Relaxed surfaces of La3Ru2Ga2 (P21/m)

Miller indices refer to the conventional cell with roughly a = 5.8 Å, b = 13.9 Å, c = 12.4 Å, beta = 97.5°. A slab's termination, or an adsorbate's site, needn't be the most stable one. Unless it was free, the lattice is the bulk crystal's, which may come from another functional.

A (100) slab with N added as an adsorbate (24 Ga, 36 La, 1 N and 24 Ru atoms), relaxed in RPBE with the first 59 atoms held:
85
Lattice="12.6198 0 0 0 13.8512 0 0 0 27.2649" pbc="T T F"
La 1.608 0.599 6.775
La 1.608 6.327 6.775
Ga 1.932 10.388 6.89
Ga 7.203 3.463 7.63
La 7.239 7.916 7.551
La 7.239 12.861 7.551
Ga 9.536 10.388 7.739
La 10.04 1.136 8.083
La 10.04 5.79 8.083
Ru 2.086 8.202 8.117
Ru 2.086 12.575 8.117
La 4.048 3.463 8.381
Ga 4.346 0.035 8.544
Ga 4.346 6.891 8.544
Ru 6.772 1.184 8.637
Ru 6.772 5.741 8.637
La 4.496 10.388 8.605
Ru 10.196 8.181 9.016
Ru 10.196 12.596 9.016
La 12.364 10.388 9.078
La 0.215 3.463 9.518
Ga 0.015 7.008 9.48
Ga 0.015 13.769 9.48
Ru 2.313 1.31 9.631
Ru 2.313 5.615 9.631
Ru 5.923 8.191 10.301
Ru 5.923 12.586 10.301
La 7.994 10.388 10.427
La 8.479 3.463 10.459
Ga 8.297 6.969 10.479
Ga 8.297 13.808 10.479
Ru 10.666 1.139 10.841
Ru 10.666 5.786 10.841
La 2.664 8.242 11.087
La 2.664 12.535 11.087
Ga 2.814 3.463 11.183
La 5.254 1.335 11.308
La 5.254 5.591 11.308
Ga 5.026 10.388 11.591
La 10.96 8.3 12.108
La 10.96 12.476 12.108
Ga 11.092 3.463 12.229
Ga 0.7 10.388 12.536
La 0.832 1.375 12.657
La 0.832 5.551 12.657
Ga 6.766 3.463 13.174
La 6.538 8.26 13.457
La 6.538 12.516 13.457
Ga 8.978 10.388 13.582
La 9.128 1.317 13.678
La 9.128 5.609 13.678
Ru 1.126 8.065 13.923
Ru 1.126 12.712 13.923
Ga 3.495 0.043 14.286
La 3.798 3.463 14.338
Ga 3.495 6.882 14.286
La 3.313 10.388 14.306
Ru 5.869 1.265 14.464
Ru 5.869 5.661 14.464
Ru 9.469 8.249 15.111
Ru 9.469 12.528 15.111
Ga 11.779 0.05 15.29
Ga 11.779 6.876 15.29
La 11.557 10.388 15.254
Ru 1.584 1.222 15.798
La 12.18 3.463 15.787
Ru 1.584 5.704 15.798
Ru 5.057 8.151 16.04
Ru 5.057 12.626 16.04
Ga 7.425 6.935 16.227
Ga 7.425 13.842 16.227
La 6.934 3.463 16.253
La 7.669 10.388 16.361
Ru 9.726 1.231 16.623
Ru 9.726 5.695 16.623
La 1.77 8.097 16.691
La 1.77 12.68 16.691
Ga 2.375 3.463 17.031
N 4.558 3.463 17.114
Ga 4.57 10.388 17.099
La 4.459 1.091 17.271
La 4.459 5.835 17.271
Ga 9.725 3.463 17.708
La 10.152 7.538 18.002
La 10.152 13.239 18.002

A (100) slab with N added as an adsorbate (24 Ga, 36 La, 1 N and 24 Ru atoms), relaxed in RPBE with the first 59 atoms held:
85
Lattice="12.6198 0 0 0 13.8512 0 0 0 27.2649" pbc="T T F"
La 1.608 0.599 6.775
La 1.608 6.327 6.775
Ga 1.932 10.388 6.89
Ga 7.203 3.463 7.63
La 7.239 7.916 7.551
La 7.239 12.861 7.551
Ga 9.536 10.388 7.739
La 10.04 1.136 8.083
La 10.04 5.79 8.083
Ru 2.086 8.202 8.117
Ru 2.086 12.575 8.117
La 4.048 3.463 8.381
Ga 4.346 0.035 8.544
Ga 4.346 6.891 8.544
Ru 6.772 1.184 8.637
Ru 6.772 5.741 8.637
La 4.496 10.388 8.605
Ru 10.196 8.181 9.016
Ru 10.196 12.596 9.016
La 12.364 10.388 9.078
La 0.215 3.463 9.518
Ga 0.015 7.008 9.48
Ga 0.015 13.769 9.48
Ru 2.313 1.31 9.631
Ru 2.313 5.615 9.631
Ru 5.923 8.191 10.301
Ru 5.923 12.586 10.301
La 7.994 10.388 10.427
La 8.479 3.463 10.459
Ga 8.297 6.969 10.479
Ga 8.297 13.808 10.479
Ru 10.666 1.139 10.841
Ru 10.666 5.786 10.841
La 2.664 8.242 11.087
La 2.664 12.535 11.087
Ga 2.814 3.463 11.183
La 5.254 1.335 11.308
La 5.254 5.591 11.308
Ga 5.026 10.388 11.591
La 10.96 8.3 12.108
La 10.96 12.476 12.108
Ga 11.092 3.463 12.229
Ga 0.7 10.388 12.536
La 0.832 1.375 12.657
La 0.832 5.551 12.657
Ga 6.766 3.463 13.174
La 6.538 8.26 13.457
La 6.538 12.516 13.457
Ga 8.978 10.388 13.582
La 9.128 1.317 13.678
La 9.128 5.609 13.678
Ru 1.126 8.065 13.923
Ru 1.126 12.712 13.923
Ga 3.495 0.043 14.286
La 3.798 3.463 14.338
Ga 3.495 6.882 14.286
La 3.313 10.388 14.306
Ru 5.869 1.265 14.464
Ru 5.869 5.661 14.464
Ru 9.403 12.587 14.931
Ru 9.459 8.213 15.138
Ga 11.801 0.046 15.278
Ga 11.778 6.859 15.296
La 11.641 10.584 15.443
Ru 1.581 1.403 15.636
La 12.065 3.375 15.692
Ru 1.604 5.715 15.785
Ru 5.015 8.128 16.119
Ru 5.056 12.678 16.119
La 7.3 3.467 16.157
Ga 7.459 6.94 16.2
Ga 7.494 13.808 16.243
La 7.712 10.358 16.371
Ru 9.762 1.201 16.532
Ru 9.724 5.57 16.636
La 1.765 8.054 16.706
La 1.665 12.746 16.926
Ga 2.287 3.495 17.012
Ga 4.557 10.407 17.136
La 4.572 0.993 17.168
La 4.578 5.953 17.219
N 12.186 11.979 17.29
Ga 9.852 3.321 17.839
La 10.132 7.473 17.969
La 10.426 13.101 18.084

A (100) slab with H added as an adsorbate (24 Ga, 1 H, 36 La and 24 Ru atoms), relaxed in RPBE with the first 59 atoms held:
85
Lattice="12.6198 0 0 0 13.8512 0 0 0 27.2649" pbc="T T F"
La 1.608 0.599 6.775
La 1.608 6.327 6.775
Ga 1.932 10.388 6.89
Ga 7.203 3.463 7.63
La 7.239 7.916 7.551
La 7.239 12.861 7.551
Ga 9.536 10.388 7.739
La 10.04 1.136 8.083
La 10.04 5.79 8.083
Ru 2.086 8.202 8.117
Ru 2.086 12.575 8.117
La 4.048 3.463 8.381
Ga 4.346 0.035 8.544
Ga 4.346 6.891 8.544
Ru 6.772 1.184 8.637
Ru 6.772 5.741 8.637
La 4.496 10.388 8.605
Ru 10.196 8.181 9.016
Ru 10.196 12.596 9.016
La 12.364 10.388 9.078
La 0.215 3.463 9.518
Ga 0.015 7.008 9.48
Ga 0.015 13.769 9.48
Ru 2.313 1.31 9.631
Ru 2.313 5.615 9.631
Ru 5.923 8.191 10.301
Ru 5.923 12.586 10.301
La 7.994 10.388 10.427
La 8.479 3.463 10.459
Ga 8.297 6.969 10.479
Ga 8.297 13.808 10.479
Ru 10.666 1.139 10.841
Ru 10.666 5.786 10.841
La 2.664 8.242 11.087
La 2.664 12.535 11.087
Ga 2.814 3.463 11.183
La 5.254 1.335 11.308
La 5.254 5.591 11.308
Ga 5.026 10.388 11.591
La 10.96 8.3 12.108
La 10.96 12.476 12.108
Ga 11.092 3.463 12.229
Ga 0.7 10.388 12.536
La 0.832 1.375 12.657
La 0.832 5.551 12.657
Ga 6.766 3.463 13.174
La 6.538 8.26 13.457
La 6.538 12.516 13.457
Ga 8.978 10.388 13.582
La 9.128 1.317 13.678
La 9.128 5.609 13.678
Ru 1.126 8.065 13.923
Ru 1.126 12.712 13.923
Ga 3.495 0.043 14.286
La 3.798 3.463 14.338
Ga 3.495 6.882 14.286
La 3.313 10.388 14.306
Ru 5.869 1.265 14.464
Ru 5.869 5.661 14.464
Ru 9.479 8.232 15.125
Ru 9.479 12.545 15.125
Ga 11.788 0.09 15.299
Ga 11.788 6.835 15.299
La 11.639 10.388 15.28
Ru 1.597 1.304 15.699
La 12.112 3.463 15.7
Ru 1.597 5.622 15.699
Ru 4.998 8.103 16.138
Ru 4.998 12.674 16.138
La 7.281 3.463 16.162
Ga 7.439 6.968 16.217
Ga 7.439 13.809 16.217
La 7.795 10.388 16.389
Ru 9.689 1.286 16.638
Ru 9.689 5.64 16.638
La 1.745 8.113 16.688
La 1.745 12.664 16.688
H 0.841 10.388 16.915
Ga 2.308 3.463 17.028
Ga 4.655 10.388 17.128
La 4.555 0.99 17.227
La 4.555 5.936 17.227
Ga 9.852 3.463 17.868
La 10.171 7.504 17.987
La 10.171 13.272 17.987

A (100) slab with OH added as an adsorbate (24 Ga, 1 H, 36 La, 1 O and 24 Ru atoms), relaxed in RPBE with the first 59 atoms held:
86
Lattice="12.6198 0 0 0 13.8512 0 0 0 27.2649" pbc="T T F"
La 1.608 0.599 6.775
La 1.608 6.327 6.775
Ga 1.932 10.388 6.89
Ga 7.203 3.463 7.63
La 7.239 7.916 7.551
La 7.239 12.861 7.551
Ga 9.536 10.388 7.739
La 10.04 1.136 8.083
La 10.04 5.79 8.083
Ru 2.086 8.202 8.117
Ru 2.086 12.575 8.117
La 4.048 3.463 8.381
Ga 4.346 0.035 8.544
Ga 4.346 6.891 8.544
Ru 6.772 1.184 8.637
Ru 6.772 5.741 8.637
La 4.496 10.388 8.605
Ru 10.196 8.181 9.016
Ru 10.196 12.596 9.016
La 12.364 10.388 9.078
La 0.215 3.463 9.518
Ga 0.015 7.008 9.48
Ga 0.015 13.769 9.48
Ru 2.313 1.31 9.631
Ru 2.313 5.615 9.631
Ru 5.923 8.191 10.301
Ru 5.923 12.586 10.301
La 7.994 10.388 10.427
La 8.479 3.463 10.459
Ga 8.297 6.969 10.479
Ga 8.297 13.808 10.479
Ru 10.666 1.139 10.841
Ru 10.666 5.786 10.841
La 2.664 8.242 11.087
La 2.664 12.535 11.087
Ga 2.814 3.463 11.183
La 5.254 1.335 11.308
La 5.254 5.591 11.308
Ga 5.026 10.388 11.591
La 10.96 8.3 12.108
La 10.96 12.476 12.108
Ga 11.092 3.463 12.229
Ga 0.7 10.388 12.536
La 0.832 1.375 12.657
La 0.832 5.551 12.657
Ga 6.766 3.463 13.174
La 6.538 8.26 13.457
La 6.538 12.516 13.457
Ga 8.978 10.388 13.582
La 9.128 1.317 13.678
La 9.128 5.609 13.678
Ru 1.126 8.065 13.923
Ru 1.126 12.712 13.923
Ga 3.495 0.043 14.286
La 3.798 3.463 14.338
Ga 3.495 6.882 14.286
La 3.313 10.388 14.306
Ru 5.869 1.265 14.464
Ru 5.869 5.661 14.464
Ru 9.506 8.212 15.107
Ru 9.479 12.574 15.063
La 11.608 10.38 15.203
Ga 11.771 0.078 15.312
Ga 11.782 6.828 15.294
Ru 1.584 1.25 15.744
La 12.022 3.451 15.703
Ru 1.597 5.662 15.736
Ru 5.013 8.107 16.135
Ru 5.016 12.652 16.111
La 7.343 3.438 16.161
Ga 7.453 6.978 16.215
Ga 7.44 13.831 16.19
La 7.731 10.466 16.51
Ru 9.698 5.622 16.646
Ru 9.678 1.256 16.66
La 1.755 8.036 16.699
La 1.756 12.714 16.687
Ga 2.246 3.456 17.007
Ga 4.555 10.382 17.141
La 4.565 0.982 17.205
La 4.581 5.924 17.206
Ga 9.861 3.431 17.911
La 10.152 7.557 17.946
La 10.148 13.138 18.017
O 8.91 11.028 18.571
H 8.418 10.951 19.406

A (100) slab with OH added as an adsorbate (24 Ga, 1 H, 36 La, 1 O and 24 Ru atoms), relaxed in RPBE with the first 59 atoms held:
86
Lattice="12.6198 0 0 0 13.8512 0 0 0 27.2649" pbc="T T F"
La 1.608 0.599 6.775
La 1.608 6.327 6.775
Ga 1.932 10.388 6.89
Ga 7.203 3.463 7.63
La 7.239 7.916 7.551
La 7.239 12.861 7.551
Ga 9.536 10.388 7.739
La 10.04 1.136 8.083
La 10.04 5.79 8.083
Ru 2.086 8.202 8.117
Ru 2.086 12.575 8.117
La 4.048 3.463 8.381
Ga 4.346 0.035 8.544
Ga 4.346 6.891 8.544
Ru 6.772 1.184 8.637
Ru 6.772 5.741 8.637
La 4.496 10.388 8.605
Ru 10.196 8.181 9.016
Ru 10.196 12.596 9.016
La 12.364 10.388 9.078
La 0.215 3.463 9.518
Ga 0.015 7.008 9.48
Ga 0.015 13.769 9.48
Ru 2.313 1.31 9.631
Ru 2.313 5.615 9.631
Ru 5.923 8.191 10.301
Ru 5.923 12.586 10.301
La 7.994 10.388 10.427
La 8.479 3.463 10.459
Ga 8.297 6.969 10.479
Ga 8.297 13.808 10.479
Ru 10.666 1.139 10.841
Ru 10.666 5.786 10.841
La 2.664 8.242 11.087
La 2.664 12.535 11.087
Ga 2.814 3.463 11.183
La 5.254 1.335 11.308
La 5.254 5.591 11.308
Ga 5.026 10.388 11.591
La 10.96 8.3 12.108
La 10.96 12.476 12.108
Ga 11.092 3.463 12.229
Ga 0.7 10.388 12.536
La 0.832 1.375 12.657
La 0.832 5.551 12.657
Ga 6.766 3.463 13.174
La 6.538 8.26 13.457
La 6.538 12.516 13.457
Ga 8.978 10.388 13.582
La 9.128 1.317 13.678
La 9.128 5.609 13.678
Ru 1.126 8.065 13.923
Ru 1.126 12.712 13.923
Ga 3.495 0.043 14.286
La 3.798 3.463 14.338
Ga 3.495 6.882 14.286
La 3.313 10.388 14.306
Ru 5.869 1.265 14.464
Ru 5.869 5.661 14.464
Ru 9.527 12.571 15.03
Ga 11.793 0.124 15.201
Ru 9.47 8.242 15.16
Ga 11.767 6.864 15.29
La 11.581 10.468 15.346
Ru 1.591 1.315 15.693
La 12.06 3.457 15.705
Ru 1.594 5.676 15.749
Ru 5.012 8.124 16.13
Ru 5.042 12.676 16.131
La 7.291 3.463 16.154
Ga 7.445 6.945 16.211
Ga 7.497 13.831 16.209
La 7.686 10.329 16.368
Ru 9.817 1.213 16.642
Ru 9.692 5.6 16.651
La 1.76 8.031 16.695
La 1.734 12.737 16.737
Ga 2.283 3.472 17.017
Ga 4.545 10.407 17.146
La 4.593 0.995 17.208
La 4.571 5.943 17.219
O 12.227 11.686 17.713
Ga 9.852 3.394 17.874
La 10.154 7.471 18.003
La 10.167 13.126 18.016
H 12.257 10.95 18.355

A (100) slab with CO added as an adsorbate (1 C, 24 Ga, 36 La, 1 O and 24 Ru atoms), relaxed in RPBE with the first 43 atoms held:
86
Lattice="12.6198 0 0 0 13.8512 0 0 0 27.2649" pbc="T T F"
La 1.608 0.599 6.775
La 1.608 6.327 6.775
Ga 1.932 10.388 6.89
Ga 7.203 3.463 7.63
La 7.239 7.916 7.551
La 7.239 12.861 7.551
Ga 9.536 10.388 7.739
La 10.04 1.136 8.083
La 10.04 5.79 8.083
Ru 2.086 8.202 8.117
Ru 2.086 12.575 8.117
La 4.048 3.463 8.381
Ga 4.346 0.035 8.544
Ga 4.346 6.891 8.544
Ru 6.772 1.184 8.637
Ru 6.772 5.741 8.637
La 4.496 10.388 8.605
Ru 10.196 8.181 9.016
Ru 10.196 12.596 9.016
La 12.364 10.388 9.078
La 0.215 3.463 9.518
Ga 0.015 7.008 9.48
Ga 0.015 13.769 9.48
Ru 2.313 1.31 9.631
Ru 2.313 5.615 9.631
Ru 5.923 8.191 10.301
Ru 5.923 12.586 10.301
La 7.994 10.388 10.427
La 8.479 3.463 10.459
Ga 8.297 6.969 10.479
Ga 8.297 13.808 10.479
Ru 10.666 1.139 10.841
Ru 10.666 5.786 10.841
La 2.664 8.242 11.087
La 2.664 12.535 11.087
Ga 2.814 3.463 11.183
La 5.254 1.335 11.308
La 5.254 5.591 11.308
Ga 5.026 10.388 11.591
La 10.96 8.3 12.108
La 10.96 12.476 12.108
Ga 11.092 3.463 12.229
Ga 0.7 10.388 12.536
La 0.827 5.541 12.62
La 0.839 1.392 12.665
Ga 6.794 3.49 13.151
La 6.49 8.253 13.496
La 6.569 12.495 13.467
Ga 8.973 10.358 13.579
La 9.122 1.313 13.671
La 9.12 5.64 13.657
Ru 1.157 12.697 13.913
Ru 1.146 8.035 13.975
Ga 3.524 0.073 14.291
La 3.874 3.454 14.292
La 3.338 10.473 14.266
Ga 3.428 6.863 14.371
Ru 5.944 1.285 14.479
Ru 5.822 5.67 14.492
Ru 9.408 8.235 15.138
Ru 9.545 12.524 15.132
Ga 11.752 6.955 15.232
La 11.565 10.431 15.244
Ga 11.799 0.089 15.257
Ru 1.586 1.239 15.731
La 11.946 3.479 15.752
La 7.254 3.481 16.131
Ru 5.077 12.703 16.096
Ru 4.984 8.097 16.163
Ga 7.508 13.775 16.23
Ru 1.331 5.752 16.342
Ga 7.403 6.946 16.263
La 7.931 10.235 16.463
Ru 9.757 1.277 16.643
Ru 9.629 5.642 16.659
La 1.82 8.463 16.65
La 1.777 12.762 16.703
Ga 2.316 3.385 16.936
Ga 4.723 10.427 17.079
La 4.603 0.992 17.211
La 4.438 5.96 17.289
Ga 9.739 3.453 17.917
La 10.231 13.278 18.012
C 0.725 5.768 18.06
La 10.673 7.084 18.183
O 0.28 5.846 19.194

A (100) slab with CO added as an adsorbate (1 C, 24 Ga, 36 La, 1 O and 24 Ru atoms), relaxed in RPBE with the first 43 atoms held:
86
Lattice="12.6198 0 0 0 13.8512 0 0 0 27.2649" pbc="T T F"
La 1.608 0.599 6.775
La 1.608 6.327 6.775
Ga 1.932 10.388 6.89
Ga 7.203 3.463 7.63
La 7.239 7.916 7.551
La 7.239 12.861 7.551
Ga 9.536 10.388 7.739
La 10.04 1.136 8.083
La 10.04 5.79 8.083
Ru 2.086 8.202 8.117
Ru 2.086 12.575 8.117
La 4.048 3.463 8.381
Ga 4.346 0.035 8.544
Ga 4.346 6.891 8.544
Ru 6.772 1.184 8.637
Ru 6.772 5.741 8.637
La 4.496 10.388 8.605
Ru 10.196 8.181 9.016
Ru 10.196 12.596 9.016
La 12.364 10.388 9.078
La 0.215 3.463 9.518
Ga 0.015 7.008 9.48
Ga 0.015 13.769 9.48
Ru 2.313 1.31 9.631
Ru 2.313 5.615 9.631
Ru 5.923 8.191 10.301
Ru 5.923 12.586 10.301
La 7.994 10.388 10.427
La 8.479 3.463 10.459
Ga 8.297 6.969 10.479
Ga 8.297 13.808 10.479
Ru 10.666 1.139 10.841
Ru 10.666 5.786 10.841
La 2.664 8.242 11.087
La 2.664 12.535 11.087
Ga 2.814 3.463 11.183
La 5.254 1.335 11.308
La 5.254 5.591 11.308
Ga 5.026 10.388 11.591
La 10.96 8.3 12.108
La 10.96 12.476 12.108
Ga 11.092 3.463 12.229
Ga 0.7 10.388 12.536
La 0.819 5.543 12.585
La 0.841 1.394 12.672
Ga 6.754 3.465 13.155
La 6.544 12.51 13.443
La 6.508 8.25 13.464
Ga 8.989 10.374 13.586
La 9.134 1.319 13.665
La 9.117 5.619 13.678
Ru 1.147 8.106 13.926
Ru 1.137 12.721 13.949
Ga 3.515 0.035 14.284
La 3.293 10.357 14.312
La 3.797 3.46 14.382
Ga 3.483 6.85 14.354
Ru 5.886 1.248 14.453
Ru 5.892 5.661 14.467
Ru 9.499 8.222 15.125
Ru 9.509 12.54 15.125
La 11.612 10.409 15.231
Ga 11.808 0.117 15.278
Ga 11.765 6.872 15.27
Ru 1.481 5.669 15.621
Ru 1.642 1.311 15.719
La 12.058 3.489 15.773
La 7.288 3.505 16.125
Ru 5.054 12.635 16.12
Ga 7.437 7.012 16.211
Ru 4.976 8.067 16.187
Ga 7.488 13.816 16.198
La 7.77 10.428 16.385
Ru 9.738 1.289 16.639
Ru 9.648 5.643 16.69
La 1.787 12.778 16.701
La 1.762 8.11 16.821
Ga 4.608 10.37 17.141
La 4.661 0.951 17.225
Ga 2.339 3.236 17.296
La 4.618 5.974 17.447
C 1.889 5.27 17.471
Ga 9.792 3.457 17.909
La 10.16 7.547 17.976
La 10.21 13.273 17.992
O 2.259 6.141 18.399

A (100) slab with CO added as an adsorbate (1 C, 24 Ga, 36 La, 1 O and 24 Ru atoms), relaxed in RPBE with the first 43 atoms held:
86
Lattice="12.6198 0 0 0 13.8512 0 0 0 27.2649" pbc="T T F"
La 1.608 0.599 6.775
La 1.608 6.327 6.775
Ga 1.932 10.388 6.89
Ga 7.203 3.463 7.63
La 7.239 7.916 7.551
La 7.239 12.861 7.551
Ga 9.536 10.388 7.739
La 10.04 1.136 8.083
La 10.04 5.79 8.083
Ru 2.086 8.202 8.117
Ru 2.086 12.575 8.117
La 4.048 3.463 8.381
Ga 4.346 0.035 8.544
Ga 4.346 6.891 8.544
Ru 6.772 1.184 8.637
Ru 6.772 5.741 8.637
La 4.496 10.388 8.605
Ru 10.196 8.181 9.016
Ru 10.196 12.596 9.016
La 12.364 10.388 9.078
La 0.215 3.463 9.518
Ga 0.015 7.008 9.48
Ga 0.015 13.769 9.48
Ru 2.313 1.31 9.631
Ru 2.313 5.615 9.631
Ru 5.923 8.191 10.301
Ru 5.923 12.586 10.301
La 7.994 10.388 10.427
La 8.479 3.463 10.459
Ga 8.297 6.969 10.479
Ga 8.297 13.808 10.479
Ru 10.666 1.139 10.841
Ru 10.666 5.786 10.841
La 2.664 8.242 11.087
La 2.664 12.535 11.087
Ga 2.814 3.463 11.183
La 5.254 1.335 11.308
La 5.254 5.591 11.308
Ga 5.026 10.388 11.591
La 10.96 8.3 12.108
La 10.96 12.476 12.108
Ga 11.092 3.463 12.229
Ga 0.7 10.388 12.536
La 0.858 1.374 12.669
La 0.858 5.552 12.669
Ga 6.768 3.463 13.206
La 6.526 8.247 13.451
La 6.526 12.53 13.451
Ga 8.985 10.388 13.585
La 9.109 1.314 13.692
La 9.109 5.612 13.691
Ru 1.136 8.071 13.89
Ru 1.136 12.706 13.89
Ga 3.488 0.067 14.346
Ga 3.488 6.858 14.346
La 3.33 10.388 14.302
Ru 5.926 1.187 14.352
Ru 5.926 5.738 14.352
La 3.864 3.463 14.461
Ru 9.484 8.245 15.127
Ru 9.484 12.532 15.127
Ga 11.774 0.037 15.27
Ga 11.774 6.889 15.27
La 11.561 10.388 15.253
La 12.12 3.463 15.723
Ru 1.517 1.182 15.808
Ru 1.517 5.744 15.808
Ru 5.06 8.138 16.065
Ru 5.06 12.638 16.066
Ga 7.439 6.936 16.222
Ga 7.439 13.84 16.222
La 7.14 3.463 16.339
La 7.704 10.388 16.388
Ru 9.756 1.254 16.646
Ru 9.756 5.671 16.646
La 1.76 8.106 16.688
La 1.76 12.671 16.688
C 4.502 3.463 16.858
Ga 2.271 3.463 17.048
Ga 4.574 10.388 17.108
La 4.505 1.035 17.375
La 4.504 5.89 17.375
Ga 9.858 3.463 17.823
O 5.396 3.464 17.974
La 10.164 7.535 18.004
La 10.164 13.242 18.004

A (100) slab (24 Ga, 36 La and 24 Ru atoms), relaxed in RPBE with the first 43 atoms held:
84
Lattice="12.6198 0 0 0 13.8512 0 0 0 27.2649" pbc="T T F"
La 1.608 0.599 6.775
La 1.608 6.327 6.775
Ga 1.932 10.388 6.89
Ga 7.203 3.463 7.63
La 7.239 7.916 7.551
La 7.239 12.861 7.551
Ga 9.536 10.388 7.739
La 10.04 1.136 8.083
La 10.04 5.79 8.083
Ru 2.086 8.202 8.117
Ru 2.086 12.575 8.117
La 4.048 3.463 8.381
Ga 4.346 0.035 8.544
Ga 4.346 6.891 8.544
Ru 6.772 1.184 8.637
Ru 6.772 5.741 8.637
La 4.496 10.388 8.605
Ru 10.196 8.181 9.016
Ru 10.196 12.596 9.016
La 12.364 10.388 9.078
La 0.215 3.463 9.518
Ga 0.015 7.008 9.48
Ga 0.015 13.769 9.48
Ru 2.313 1.31 9.631
Ru 2.313 5.615 9.631
Ru 5.923 8.191 10.301
Ru 5.923 12.586 10.301
La 7.994 10.388 10.427
La 8.479 3.463 10.459
Ga 8.297 6.969 10.479
Ga 8.297 13.808 10.479
Ru 10.666 1.139 10.841
Ru 10.666 5.786 10.841
La 2.664 8.242 11.087
La 2.664 12.535 11.087
Ga 2.814 3.463 11.183
La 5.254 1.335 11.308
La 5.254 5.591 11.308
Ga 5.026 10.388 11.591
La 10.96 8.3 12.108
La 10.96 12.476 12.108
Ga 11.092 3.463 12.229
Ga 0.7 10.388 12.536
La 0.838 1.377 12.637
La 0.856 5.566 12.659
Ga 6.738 3.47 13.199
La 6.525 8.241 13.513
La 6.53 12.464 13.482
La 9.056 1.28 13.567
Ga 8.98 10.371 13.599
La 9.107 5.629 13.655
Ru 1.143 8.08 13.921
Ru 1.162 12.711 13.902
Ga 3.527 0.057 14.271
La 3.326 10.401 14.305
La 3.797 3.423 14.374
Ga 3.465 6.85 14.366
Ru 5.93 1.253 14.516
Ru 5.871 5.633 14.531
Ru 9.441 8.145 14.967
Ga 11.758 0.023 15.191
Ga 11.785 6.969 15.248
La 11.6 10.401 15.255
Ru 9.508 12.38 15.271
La 11.894 3.39 15.554
Ru 1.608 1.299 15.699
Ru 1.454 5.834 16.021
Ru 5.025 12.673 16.106
La 7.409 3.46 16.186
Ru 5.086 8.088 16.161
Ga 7.53 6.894 16.256
Ga 7.457 13.677 16.267
Ru 9.642 1.267 16.444
La 8 10.2 16.529
Ru 9.906 5.638 16.596
La 1.875 8.221 16.729
La 1.767 12.763 16.657
Ga 2.029 3.547 17.017
Ga 4.754 10.389 17.104
La 4.566 1.021 17.173
La 4.564 5.917 17.234
Ga 9.997 3.286 17.981
La 10.358 13.524 18.04
La 11.541 6.013 18.276

A (100) slab with H added as an adsorbate (24 Ga, 1 H, 36 La and 24 Ru atoms), relaxed in RPBE with the first 43 atoms held:
85
Lattice="12.6198 0 0 0 13.8512 0 0 0 27.2649" pbc="T T F"
La 1.608 0.599 6.775
La 1.608 6.327 6.775
Ga 1.932 10.388 6.89
Ga 7.203 3.463 7.63
La 7.239 7.916 7.551
La 7.239 12.861 7.551
Ga 9.536 10.388 7.739
La 10.04 1.136 8.083
La 10.04 5.79 8.083
Ru 2.086 8.202 8.117
Ru 2.086 12.575 8.117
La 4.048 3.463 8.381
Ga 4.346 0.035 8.544
Ga 4.346 6.891 8.544
Ru 6.772 1.184 8.637
Ru 6.772 5.741 8.637
La 4.496 10.388 8.605
Ru 10.196 8.181 9.016
Ru 10.196 12.596 9.016
La 12.364 10.388 9.078
La 0.215 3.463 9.518
Ga 0.015 7.008 9.48
Ga 0.015 13.769 9.48
Ru 2.313 1.31 9.631
Ru 2.313 5.615 9.631
Ru 5.923 8.191 10.301
Ru 5.923 12.586 10.301
La 7.994 10.388 10.427
La 8.479 3.463 10.459
Ga 8.297 6.969 10.479
Ga 8.297 13.808 10.479
Ru 10.666 1.139 10.841
Ru 10.666 5.786 10.841
La 2.664 8.242 11.087
La 2.664 12.535 11.087
Ga 2.814 3.463 11.183
La 5.254 1.335 11.308
La 5.254 5.591 11.308
Ga 5.026 10.388 11.591
La 10.96 8.3 12.108
La 10.96 12.476 12.108
Ga 11.092 3.463 12.229
Ga 0.7 10.388 12.536
La 0.837 1.363 12.625
La 0.856 5.578 12.649
Ga 6.732 3.476 13.215
La 6.499 8.257 13.549
La 6.514 12.441 13.526
La 9.045 1.265 13.557
Ga 8.989 10.365 13.613
La 9.109 5.653 13.659
Ru 1.164 8.081 13.911
Ru 1.189 12.709 13.888
Ga 3.554 0.065 14.277
La 3.76 3.426 14.303
La 3.309 10.411 14.297
Ga 3.485 6.842 14.374
Ru 5.951 1.283 14.532
Ru 5.886 5.621 14.54
Ru 9.467 8.136 14.977
Ga 11.793 0.002 15.187
Ga 11.811 6.99 15.256
La 11.637 10.42 15.263
Ru 9.531 12.364 15.276
La 11.862 3.394 15.489
Ru 1.623 1.279 15.692
Ru 1.472 5.837 16.007
Ru 5.124 8.061 16.14
Ru 5.081 12.673 16.059
La 7.442 3.48 16.245
Ga 7.553 6.903 16.264
Ga 7.482 13.676 16.285
Ru 9.682 1.239 16.423
Ru 9.945 5.623 16.603
La 8.046 10.21 16.553
La 1.852 12.788 16.686
La 1.956 8.201 16.752
Ga 1.959 3.535 16.961
Ga 4.801 10.382 17.049
La 4.609 1.184 17.129
La 4.594 5.757 17.215
H 5.63 3.459 17.771
Ga 10.069 3.261 17.967
La 10.454 13.598 18.068
La 11.622 5.98 18.258
